Relaxed structures from a DFT study of SiI2N(C(CH3)(NCH(CH3)2))(CH(CH3)2) adsorbed on Co/Si-terminated CoSi(100)

They can include metastable forms and reference structures, such as a clean host or a free molecule. Learned potentials proposed many of the starting structures, and made any amorphous part.

A slab (C8Co64H17I2N2Si65), relaxed in rev-vdW-DF2 with the first 64 atoms held:
158
Lattice="12.4992 0 0 0 12.4992 0 0 0 27.5" pbc="T T F"
Co 0 2.219 6
Co 6.25 2.219 6
Co 3.125 5.344 6
Co 9.374 5.344 6
Co 0 8.469 6
Co 6.25 8.469 6
Co 3.125 11.594 6
Co 9.374 11.594 6
Si 0.983 0 6.055
Si 7.232 0 6.055
Si 4.107 3.125 6.055
Si 10.357 3.125 6.055
Si 0.983 6.25 6.055
Si 7.232 6.25 6.055
Si 4.107 9.374 6.055
Si 10.357 9.374 6.055
Si 4.687 0.58 6.874
Si 10.937 0.58 6.874
Co 2.468 1.562 6.929
Co 8.718 1.562 6.929
Si 1.562 3.704 6.874
Si 7.812 3.704 6.874
Co 5.593 4.687 6.929
Co 11.842 4.687 6.929
Si 4.687 6.829 6.874
Si 10.937 6.829 6.874
Co 2.468 7.812 6.929
Co 8.718 7.812 6.929
Si 1.562 9.954 6.874
Si 7.812 9.954 6.874
Co 5.593 10.937 6.929
Co 11.842 10.937 6.929
Co 4.687 2.468 8.21
Co 10.937 2.468 8.21
Co 1.562 5.593 8.21
Co 7.812 5.593 8.21
Co 4.687 8.718 8.21
Co 10.937 8.718 8.21
Co 1.562 11.842 8.21
Co 7.812 11.842 8.21
Si 0.58 1.562 8.264
Si 6.829 1.562 8.264
Si 3.704 4.687 8.264
Si 9.954 4.687 8.264
Si 0.58 7.812 8.264
Si 6.829 7.812 8.264
Si 3.704 10.937 8.264
Si 9.954 10.937 8.264
Co 5.344 0 9.138
Co 11.594 0 9.138
Si 3.125 0.983 9.084
Si 9.374 0.983 9.084
Co 2.219 3.125 9.138
Co 8.469 3.125 9.138
Si 0 4.107 9.084
Si 6.25 4.107 9.084
Co 5.344 6.25 9.138
Co 11.594 6.25 9.138
Si 3.125 7.232 9.084
Si 9.374 7.232 9.084
Co 2.219 9.374 9.138
Co 8.469 9.374 9.138
Si 0 10.357 9.084
Si 6.25 10.357 9.084
Co 0.008 2.204 10.425
Co 6.268 2.237 10.433
Co 3.14 5.344 10.432
Co 9.382 5.348 10.421
Co 0.016 8.465 10.428
Co 6.265 8.46 10.439
Co 3.14 11.588 10.434
Co 9.388 11.58 10.422
Si 4.117 3.14 10.505
Si 10.355 3.113 10.491
Si 0.978 6.247 10.476
Si 7.233 6.249 10.505
Si 4.117 9.397 10.451
Si 10.36 9.378 10.482
Si 0.984 12.497 10.492
Si 7.235 12.489 10.487
Si 4.699 0.589 11.294
Si 10.938 0.553 11.303
Co 2.493 1.535 11.312
Co 8.735 1.52 11.303
Si 1.562 3.667 11.295
Si 7.838 3.702 11.295
Co 11.846 4.645 11.301
Si 4.703 6.835 11.304
Si 10.949 6.817 11.283
Co 2.487 7.819 11.298
Co 8.73 7.82 11.341
Si 1.584 9.947 11.321
Si 7.833 9.935 11.325
Co 5.613 10.91 11.324
Co 11.859 10.905 11.305
Co 5.583 4.725 11.42
Co 4.741 2.506 12.634
Co 10.975 2.465 12.606
Co 1.549 5.565 12.576
Co 7.822 5.597 12.635
Co 4.743 8.746 12.594
Co 10.98 8.739 12.605
Co 7.854 11.82 12.602
Co 1.603 11.857 12.617
Si 6.878 1.529 12.826
Si 3.712 4.66 12.828
Si 0.586 7.803 12.815
Si 6.885 7.775 12.82
Si 3.717 10.946 12.81
Si 0.604 1.533 12.854
Si 9.98 4.666 12.855
Si 9.955 10.881 12.859
Si 3.048 7.062 13.339
Co 2.2 3.06 13.415
Co 8.49 3.053 13.387
Co 11.591 6.192 13.373
Si 9.479 7.147 13.422
Si 0.094 10.323 13.436
Co 11.575 12.431 13.409
Co 5.341 12.458 13.385
Si 9.46 0.908 13.468
Si 3.222 0.955 13.467
Si 0.066 4.037 13.47
Si 6.394 3.977 13.508
Co 2.268 9.246 13.507
Si 6.348 10.32 13.532
Co 8.455 9.241 13.641
Co 5.215 6.439 13.72
Si 4.702 8.422 14.749
H 6.3 0.051 15.124
H 11.014 9.347 15.405
N 5.884 9.76 15.508
N 8.183 9.133 15.612
H 4.343 11.145 15.738
I 5.542 4.986 15.9
H 10.42 7.038 15.851
I 2.491 8.762 16.14
C 7.001 9.135 16.173
C 6.184 12.175 16.167
C 10.513 9.629 16.341
H 10.256 10.698 16.285
C 5.281 10.95 16.28
H 8.783 6.615 16.398
H 7.207 11.962 16.52
C 9.644 7.272 16.596
C 9.284 8.763 16.576
H 5.766 0.5 16.762
H 11.22 9.48 17.172
H 7.238 7.463 17.507
H 5.625 8.183 17.522
C 6.695 8.414 17.466
H 10.053 7.013 17.584
H 8.908 9.03 17.575
C 4.946 10.756 17.763
H 4.406 9.833 17.99
H 4.29 11.593 18.045
H 6.959 8.993 18.363
H 5.844 10.82 18.394

A slab (C8Co64H17I2N2Si65), relaxed in rev-vdW-DF2 with the first 64 atoms held:
158
Lattice="12.4992 0 0 0 12.4992 0 0 0 27.5" pbc="T T F"
Co 0 2.219 6
Co 6.25 2.219 6
Co 3.125 5.344 6
Co 9.374 5.344 6
Co 0 8.469 6
Co 6.25 8.469 6
Co 3.125 11.594 6
Co 9.374 11.594 6
Si 0.983 0 6.055
Si 7.232 0 6.055
Si 4.107 3.125 6.055
Si 10.357 3.125 6.055
Si 0.983 6.25 6.055
Si 7.232 6.25 6.055
Si 4.107 9.374 6.055
Si 10.357 9.374 6.055
Si 4.687 0.58 6.874
Si 10.937 0.58 6.874
Co 2.468 1.562 6.929
Co 8.718 1.562 6.929
Si 1.562 3.704 6.874
Si 7.812 3.704 6.874
Co 5.593 4.687 6.929
Co 11.842 4.687 6.929
Si 4.687 6.829 6.874
Si 10.937 6.829 6.874
Co 2.468 7.812 6.929
Co 8.718 7.812 6.929
Si 1.562 9.954 6.874
Si 7.812 9.954 6.874
Co 5.593 10.937 6.929
Co 11.842 10.937 6.929
Co 4.687 2.468 8.21
Co 10.937 2.468 8.21
Co 1.562 5.593 8.21
Co 7.812 5.593 8.21
Co 4.687 8.718 8.21
Co 10.937 8.718 8.21
Co 1.562 11.842 8.21
Co 7.812 11.842 8.21
Si 0.58 1.562 8.264
Si 6.829 1.562 8.264
Si 3.704 4.687 8.264
Si 9.954 4.687 8.264
Si 0.58 7.812 8.264
Si 6.829 7.812 8.264
Si 3.704 10.937 8.264
Si 9.954 10.937 8.264
Co 5.344 0 9.138
Co 11.594 0 9.138
Si 3.125 0.983 9.084
Si 9.374 0.983 9.084
Co 2.219 3.125 9.138
Co 8.469 3.125 9.138
Si 0 4.107 9.084
Si 6.25 4.107 9.084
Co 5.344 6.25 9.138
Co 11.594 6.25 9.138
Si 3.125 7.232 9.084
Si 9.374 7.232 9.084
Co 2.219 9.374 9.138
Co 8.469 9.374 9.138
Si 0 10.357 9.084
Si 6.25 10.357 9.084
Co 0.008 2.223 10.416
Co 6.259 2.213 10.43
Co 3.136 5.336 10.419
Co 9.384 5.343 10.424
Co 0.014 8.467 10.43
Co 6.263 8.465 10.427
Co 3.15 11.594 10.416
Co 9.389 11.596 10.427
Si 4.105 3.128 10.499
Si 10.36 3.132 10.485
Si 0.984 6.233 10.493
Si 7.229 6.247 10.494
Si 4.112 9.366 10.493
Si 10.36 9.383 10.49
Si 0.992 12.494 10.469
Si 7.236 12.497 10.5
Si 4.701 0.562 11.307
Si 10.947 0.572 11.324
Co 2.482 1.543 11.318
Co 8.738 1.539 11.317
Si 1.57 3.688 11.305
Si 7.811 3.693 11.303
Co 5.603 4.657 11.32
Co 11.845 4.693 11.337
Si 4.693 6.806 11.306
Si 10.952 6.819 11.327
Co 2.488 7.764 11.308
Co 8.73 7.788 11.306
Si 1.583 9.933 11.292
Si 7.823 9.947 11.304
Co 5.616 10.904 11.314
Co 11.85 10.941 11.333
Co 4.72 2.478 12.615
Co 10.972 2.503 12.601
Co 1.583 5.546 12.616
Co 7.861 5.615 12.613
Co 4.729 8.726 12.613
Co 10.971 8.742 12.599
Co 1.629 11.848 12.564
Co 7.878 11.865 12.625
Si 0.576 1.539 12.726
Si 9.981 4.679 12.804
Si 0.598 7.751 12.771
Si 6.854 1.548 12.851
Si 3.71 4.629 12.927
Si 6.857 7.796 12.856
Si 3.733 10.902 12.852
Si 10.007 10.935 12.892
Co 8.458 3.078 13.415
Co 5.33 6.189 13.41
Si 9.458 7.204 13.45
Co 2.2 9.294 13.396
Co 8.471 9.33 13.407
Si 0.104 10.294 13.433
Co 5.343 12.435 13.412
Si 3.229 0.917 13.479
Si 9.483 0.959 13.472
Co 2.164 2.986 13.506
Si 6.339 4.07 13.481
Si 3.215 7.153 13.459
Si 6.356 10.313 13.473
Co 11.657 12.432 13.518
Si 0.007 4.043 13.576
Co 11.616 6.161 13.568
H 11.759 8.245 15.157
H 9.719 4.701 15.362
Si 1.418 2.743 15.51
N 12.086 6.252 15.495
H 10.885 2.463 15.718
N 12.378 3.918 15.737
I 0.138 0.3 15.9
C 12.01 7.65 16.048
H 1.675 7.948 15.982
C 0.036 5.277 16.227
C 9.896 4.253 16.347
C 11.1 3.318 16.376
H 9.886 7.48 16.49
H 0.73 9.347 16.52
H 9.007 3.658 16.61
C 0.81 8.25 16.593
C 10.812 7.812 16.984
H 9.983 5.063 17.086
H 10.7 8.881 17.223
H 1.678 5.802 17.494
I 2.882 2.607 17.586
C 0.644 5.435 17.591
H 1.014 8.006 17.643
C 11.293 2.83 17.816
H 10.918 7.265 17.932
H 10.5 2.1 18.037
H 12.254 2.331 17.99
H 0.695 4.479 18.113
H 0.088 6.152 18.206
H 11.191 3.657 18.534

A slab (C8Co64H17I2N2Si65), relaxed in rev-vdW-DF2 with the first 64 atoms held:
158
Lattice="12.4992 0 0 0 12.4992 0 0 0 27.5" pbc="T T F"
Co 0 2.219 6
Co 6.25 2.219 6
Co 3.125 5.344 6
Co 9.374 5.344 6
Co 0 8.469 6
Co 6.25 8.469 6
Co 3.125 11.594 6
Co 9.374 11.594 6
Si 0.983 0 6.055
Si 7.232 0 6.055
Si 4.107 3.125 6.055
Si 10.357 3.125 6.055
Si 0.983 6.25 6.055
Si 7.232 6.25 6.055
Si 4.107 9.374 6.055
Si 10.357 9.374 6.055
Si 4.687 0.58 6.874
Si 10.937 0.58 6.874
Co 2.468 1.562 6.929
Co 8.718 1.562 6.929
Si 1.562 3.704 6.874
Si 7.812 3.704 6.874
Co 5.593 4.687 6.929
Co 11.842 4.687 6.929
Si 4.687 6.829 6.874
Si 10.937 6.829 6.874
Co 2.468 7.812 6.929
Co 8.718 7.812 6.929
Si 1.562 9.954 6.874
Si 7.812 9.954 6.874
Co 5.593 10.937 6.929
Co 11.842 10.937 6.929
Co 4.687 2.468 8.21
Co 10.937 2.468 8.21
Co 1.562 5.593 8.21
Co 7.812 5.593 8.21
Co 4.687 8.718 8.21
Co 10.937 8.718 8.21
Co 1.562 11.842 8.21
Co 7.812 11.842 8.21
Si 0.58 1.562 8.264
Si 6.829 1.562 8.264
Si 3.704 4.687 8.264
Si 9.954 4.687 8.264
Si 0.58 7.812 8.264
Si 6.829 7.812 8.264
Si 3.704 10.937 8.264
Si 9.954 10.937 8.264
Co 5.344 0 9.138
Co 11.594 0 9.138
Si 3.125 0.983 9.084
Si 9.374 0.983 9.084
Co 2.219 3.125 9.138
Co 8.469 3.125 9.138
Si 0 4.107 9.084
Si 6.25 4.107 9.084
Co 5.344 6.25 9.138
Co 11.594 6.25 9.138
Si 3.125 7.232 9.084
Si 9.374 7.232 9.084
Co 2.219 9.374 9.138
Co 8.469 9.374 9.138
Si 0 10.357 9.084
Si 6.25 10.357 9.084
Co 0.013 2.212 10.421
Co 6.267 2.236 10.425
Co 3.144 5.342 10.421
Co 9.378 5.355 10.444
Co 0.015 8.461 10.414
Co 6.265 8.457 10.435
Co 3.132 11.582 10.424
Co 9.382 11.593 10.424
Si 7.233 0.007 10.474
Si 4.109 3.129 10.48
Si 10.363 3.13 10.488
Si 0.984 6.25 10.485
Si 7.244 6.267 10.512
Si 4.112 9.366 10.494
Si 10.349 9.357 10.491
Si 0.981 12.496 10.494
Si 4.684 0.559 11.292
Si 10.947 0.572 11.288
Co 2.481 1.532 11.309
Co 8.727 1.566 11.314
Si 1.569 3.687 11.296
Si 7.847 3.721 11.31
Co 5.612 4.71 11.334
Co 11.873 4.651 11.301
Si 4.699 6.817 11.331
Si 10.944 6.81 11.305
Co 2.487 7.788 11.294
Si 1.566 9.942 11.292
Si 7.821 9.95 11.323
Co 5.596 10.909 11.307
Co 11.845 10.898 11.297
Co 8.714 7.806 11.413
Co 4.706 2.462 12.591
Co 10.991 2.482 12.601
Co 1.638 5.62 12.597
Co 4.729 8.699 12.635
Co 10.973 8.708 12.593
Co 1.596 11.853 12.61
Co 7.827 11.882 12.583
Co 7.88 5.618 12.746
Si 6.852 1.508 12.8
Si 3.731 4.659 12.788
Si 6.841 7.842 12.825
Si 9.942 10.912 12.788
Si 0.608 1.536 12.868
Si 10.011 4.654 12.874
Si 0.606 7.809 12.851
Si 3.732 10.92 12.863
Si 9.469 0.932 13.442
Co 2.211 3.073 13.399
Si 6.282 3.927 13.363
Co 11.639 6.178 13.376
Co 2.212 9.334 13.403
Si 0.083 10.288 13.432
Co 11.568 12.426 13.383
Co 5.318 12.454 13.41
Si 3.198 0.932 13.473
Co 8.442 3.031 13.47
Si 0.112 4.062 13.466
Si 3.148 7.221 13.484
Si 6.309 10.354 13.458
Si 9.534 7.164 13.644
Co 8.457 9.375 13.6
Co 5.435 6.066 13.674
Si 7.335 5.86 14.91
N 8.915 9.08 15.362
H 8.438 11.852 15.541
C 9.19 7.655 15.566
H 10.822 11.221 15.625
I 3.979 6.141 15.858
H 11.349 7.668 15.866
I 8.065 3.412 15.994
N 8.01 6.928 16.077
H 10.517 6.198 16.443
C 10.445 7.294 16.373
H 11.391 9.738 16.429
H 7.201 10.951 16.43
C 8.261 11.238 16.435
C 9.198 10.031 16.46
C 10.649 10.543 16.479
H 6.638 9.057 16.689
H 8.446 11.863 17.322
H 10.441 7.702 17.398
H 5.496 7.917 17.415
H 9.028 9.494 17.41
H 10.822 11.118 17.402
C 7.578 7.25 17.462
C 6.502 8.344 17.51
H 6.293 5.511 17.801
H 8.48 7.641 17.957
C 7.151 6.022 18.264
H 7.972 5.301 18.375
H 6.553 8.888 18.466
H 6.836 6.346 19.268

A slab (C8Co64H17I2N2Si65), relaxed in rev-vdW-DF2 with the first 64 atoms held:
158
Lattice="12.4992 0 0 0 12.4992 0 0 0 27.5" pbc="T T F"
Co 0 2.219 6
Co 6.25 2.219 6
Co 3.125 5.344 6
Co 9.374 5.344 6
Co 0 8.469 6
Co 6.25 8.469 6
Co 3.125 11.594 6
Co 9.374 11.594 6
Si 0.983 0 6.055
Si 7.232 0 6.055
Si 4.107 3.125 6.055
Si 10.357 3.125 6.055
Si 0.983 6.25 6.055
Si 7.232 6.25 6.055
Si 4.107 9.374 6.055
Si 10.357 9.374 6.055
Si 4.687 0.58 6.874
Si 10.937 0.58 6.874
Co 2.468 1.562 6.929
Co 8.718 1.562 6.929
Si 1.562 3.704 6.874
Si 7.812 3.704 6.874
Co 5.593 4.687 6.929
Co 11.842 4.687 6.929
Si 4.687 6.829 6.874
Si 10.937 6.829 6.874
Co 2.468 7.812 6.929
Co 8.718 7.812 6.929
Si 1.562 9.954 6.874
Si 7.812 9.954 6.874
Co 5.593 10.937 6.929
Co 11.842 10.937 6.929
Co 4.687 2.468 8.21
Co 10.937 2.468 8.21
Co 1.562 5.593 8.21
Co 7.812 5.593 8.21
Co 4.687 8.718 8.21
Co 10.937 8.718 8.21
Co 1.562 11.842 8.21
Co 7.812 11.842 8.21
Si 0.58 1.562 8.264
Si 6.829 1.562 8.264
Si 3.704 4.687 8.264
Si 9.954 4.687 8.264
Si 0.58 7.812 8.264
Si 6.829 7.812 8.264
Si 3.704 10.937 8.264
Si 9.954 10.937 8.264
Co 5.344 0 9.138
Co 11.594 0 9.138
Si 3.125 0.983 9.084
Si 9.374 0.983 9.084
Co 2.219 3.125 9.138
Co 8.469 3.125 9.138
Si 0 4.107 9.084
Si 6.25 4.107 9.084
Co 5.344 6.25 9.138
Co 11.594 6.25 9.138
Si 3.125 7.232 9.084
Si 9.374 7.232 9.084
Co 2.219 9.374 9.138
Co 8.469 9.374 9.138
Si 0 10.357 9.084
Si 6.25 10.357 9.084
Co 0.008 2.227 10.416
Co 6.261 2.214 10.43
Co 3.134 5.337 10.421
Co 9.39 5.346 10.43
Co 0.016 8.461 10.429
Co 6.262 8.463 10.427
Co 3.152 11.593 10.415
Co 9.386 11.595 10.425
Si 7.235 0 10.499
Si 4.105 3.128 10.498
Si 10.361 3.14 10.49
Si 0.983 6.232 10.5
Si 7.231 6.245 10.495
Si 4.112 9.365 10.493
Si 10.36 9.38 10.482
Si 0.993 12.496 10.464
Si 4.702 0.562 11.306
Si 10.944 0.577 11.318
Co 2.482 1.543 11.315
Co 8.738 1.541 11.315
Si 1.568 3.69 11.309
Si 7.814 3.694 11.304
Co 5.604 4.655 11.32
Si 4.694 6.805 11.304
Si 10.958 6.818 11.341
Co 2.484 7.762 11.314
Co 8.732 7.786 11.307
Si 1.585 9.933 11.284
Si 7.82 9.948 11.299
Co 5.615 10.903 11.313
Co 11.847 10.943 11.315
Co 11.845 4.704 11.356
Co 4.721 2.477 12.613
Co 10.972 2.507 12.604
Co 1.585 5.544 12.629
Co 7.866 5.613 12.613
Co 4.726 8.724 12.614
Co 10.969 8.744 12.587
Co 1.63 11.849 12.556
Co 7.873 11.866 12.623
Si 0.573 1.539 12.718
Si 9.994 4.689 12.833
Si 0.585 7.743 12.792
Si 6.855 1.549 12.852
Si 3.712 4.623 12.926
Si 6.857 7.794 12.856
Si 3.734 10.901 12.857
Si 9.999 10.936 12.871
Co 8.462 3.079 13.413
Co 5.333 6.185 13.407
Co 2.196 9.294 13.386
Co 8.468 9.329 13.398
Si 0.099 10.296 13.393
Co 5.343 12.435 13.411
Si 3.232 0.912 13.473
Si 9.482 0.958 13.466
Co 2.163 2.977 13.504
Si 6.342 4.068 13.48
Si 3.221 7.144 13.451
Si 9.461 7.202 13.451
Si 6.352 10.313 13.47
Co 11.652 12.425 13.501
Si 0.008 4.051 13.597
Co 11.621 6.19 13.656
H 11.048 8.887 15.263
H 9.724 4.674 15.396
H 1.143 8.666 15.43
Si 1.413 2.659 15.491
H 10.844 2.413 15.68
N 12.37 3.834 15.746
N 12.132 6.201 15.656
I 0.143 0.237 15.874
C 10.997 8.397 16.242
C 0.049 5.152 16.311
H 10.034 7.866 16.305
C 11.08 3.239 16.369
C 9.902 4.208 16.372
C 1.015 8.176 16.411
C 12.165 7.458 16.497
H 9 3.636 16.643
H 1.867 7.496 16.551
H 11.008 9.178 17.019
H 10.022 5.008 17.12
H 1.061 8.961 17.182
I 2.939 2.438 17.534
H 12.04 7.135 17.539
C 0.576 5.188 17.722
C 11.261 2.696 17.793
H 1.392 5.914 17.834
H 10.48 1.942 17.971
H 12.228 2.208 17.962
H 0.954 4.21 18.021
H 12.281 5.473 18.432
H 11.135 3.489 18.543

A slab (C8Co64H17I2N2Si65), relaxed in rev-vdW-DF2 with the first 64 atoms held:
158
Lattice="12.4992 0 0 0 12.4992 0 0 0 27.5" pbc="T T F"
Co 0 2.219 6
Co 6.25 2.219 6
Co 3.125 5.344 6
Co 9.374 5.344 6
Co 0 8.469 6
Co 6.25 8.469 6
Co 3.125 11.594 6
Co 9.374 11.594 6
Si 0.983 0 6.055
Si 7.232 0 6.055
Si 4.107 3.125 6.055
Si 10.357 3.125 6.055
Si 0.983 6.25 6.055
Si 7.232 6.25 6.055
Si 4.107 9.374 6.055
Si 10.357 9.374 6.055
Si 4.687 0.58 6.874
Si 10.937 0.58 6.874
Co 2.468 1.562 6.929
Co 8.718 1.562 6.929
Si 1.562 3.704 6.874
Si 7.812 3.704 6.874
Co 5.593 4.687 6.929
Co 11.842 4.687 6.929
Si 4.687 6.829 6.874
Si 10.937 6.829 6.874
Co 2.468 7.812 6.929
Co 8.718 7.812 6.929
Si 1.562 9.954 6.874
Si 7.812 9.954 6.874
Co 5.593 10.937 6.929
Co 11.842 10.937 6.929
Co 4.687 2.468 8.21
Co 10.937 2.468 8.21
Co 1.562 5.593 8.21
Co 7.812 5.593 8.21
Co 4.687 8.718 8.21
Co 10.937 8.718 8.21
Co 1.562 11.842 8.21
Co 7.812 11.842 8.21
Si 0.58 1.562 8.264
Si 6.829 1.562 8.264
Si 3.704 4.687 8.264
Si 9.954 4.687 8.264
Si 0.58 7.812 8.264
Si 6.829 7.812 8.264
Si 3.704 10.937 8.264
Si 9.954 10.937 8.264
Co 5.344 0 9.138
Co 11.594 0 9.138
Si 3.125 0.983 9.084
Si 9.374 0.983 9.084
Co 2.219 3.125 9.138
Co 8.469 3.125 9.138
Si 0 4.107 9.084
Si 6.25 4.107 9.084
Co 5.344 6.25 9.138
Co 11.594 6.25 9.138
Si 3.125 7.232 9.084
Si 9.374 7.232 9.084
Co 2.219 9.374 9.138
Co 8.469 9.374 9.138
Si 0 10.357 9.084
Si 6.25 10.357 9.084
Co 0.018 2.216 10.412
Co 6.255 2.205 10.435
Co 3.13 5.334 10.435
Co 9.376 5.344 10.419
Co 0.008 8.462 10.424
Co 6.259 8.477 10.426
Co 3.15 11.607 10.433
Co 9.386 11.586 10.423
Si 0.992 0.002 10.482
Si 4.121 3.128 10.507
Si 10.356 3.127 10.475
Si 0.979 6.249 10.488
Si 7.22 6.242 10.506
Si 4.112 9.382 10.497
Si 10.353 9.371 10.495
Si 7.238 12.494 10.491
Si 4.72 0.597 11.323
Si 10.957 0.557 11.286
Co 8.755 1.526 11.296
Co 2.491 1.582 11.331
Si 1.565 3.692 11.33
Si 7.793 3.693 11.294
Co 5.591 4.652 11.341
Co 11.85 4.669 11.281
Si 4.7 6.827 11.295
Si 10.931 6.826 11.292
Co 2.477 7.785 11.305
Co 8.72 7.78 11.314
Si 1.568 9.936 11.296
Si 7.817 9.942 11.309
Co 5.604 10.94 11.348
Co 11.862 10.903 11.307
Co 11.02 2.491 12.574
Co 1.562 5.584 12.617
Co 7.84 5.585 12.623
Co 4.734 8.734 12.621
Co 10.977 8.732 12.613
Co 1.599 11.842 12.594
Co 7.869 11.862 12.612
Co 4.816 2.528 12.741
Si 0.61 1.536 12.774
Si 6.898 1.534 12.839
Si 3.674 4.735 12.806
Si 9.982 4.691 12.802
Si 3.743 10.887 12.839
Si 0.606 7.792 12.858
Si 6.862 7.78 12.882
Si 9.996 10.914 12.853
Co 8.546 3.036 13.334
Si 3.164 0.847 13.378
Si 9.508 0.92 13.437
Co 5.321 6.199 13.404
Co 11.569 6.213 13.404
Si 3.193 7.2 13.441
Co 2.206 9.318 13.41
Co 8.462 9.325 13.409
Co 11.602 12.444 13.394
Si 0.006 4.097 13.468
Si 9.453 7.19 13.466
Si 0.09 10.308 13.472
Si 6.354 10.323 13.491
Co 5.313 12.45 13.507
Co 2.271 3.003 13.651
Si 6.46 4.065 13.721
Si 4.157 2.987 14.83
H 8.763 3.423 15.029
N 6.838 3.867 15.689
H 4.739 6.751 15.81
I 0.838 2.895 15.892
C 8.254 3.597 16.027
H 2.814 5.086 16.009
H 8.728 5.716 15.976
I 4.947 0.65 16.056
N 4.621 4.133 16.154
H 7.964 1.468 16.35
H 10.087 4.66 16.432
C 5.912 4.085 16.598
C 9.004 4.822 16.554
C 3.642 5.103 16.737
H 9.584 2.082 16.764
C 8.507 2.307 16.805
C 4.21 6.525 16.753
H 3.387 7.25 16.847
H 8.811 5.018 17.618
H 4.903 6.702 17.588
H 8.217 2.377 17.863
H 2.827 3.63 18.133
C 6.183 4.204 18.07
C 3.064 4.701 18.099
H 7.238 4.087 18.312
H 2.127 5.253 18.262
H 5.853 5.178 18.45
H 5.607 3.43 18.597
H 3.741 4.944 18.928
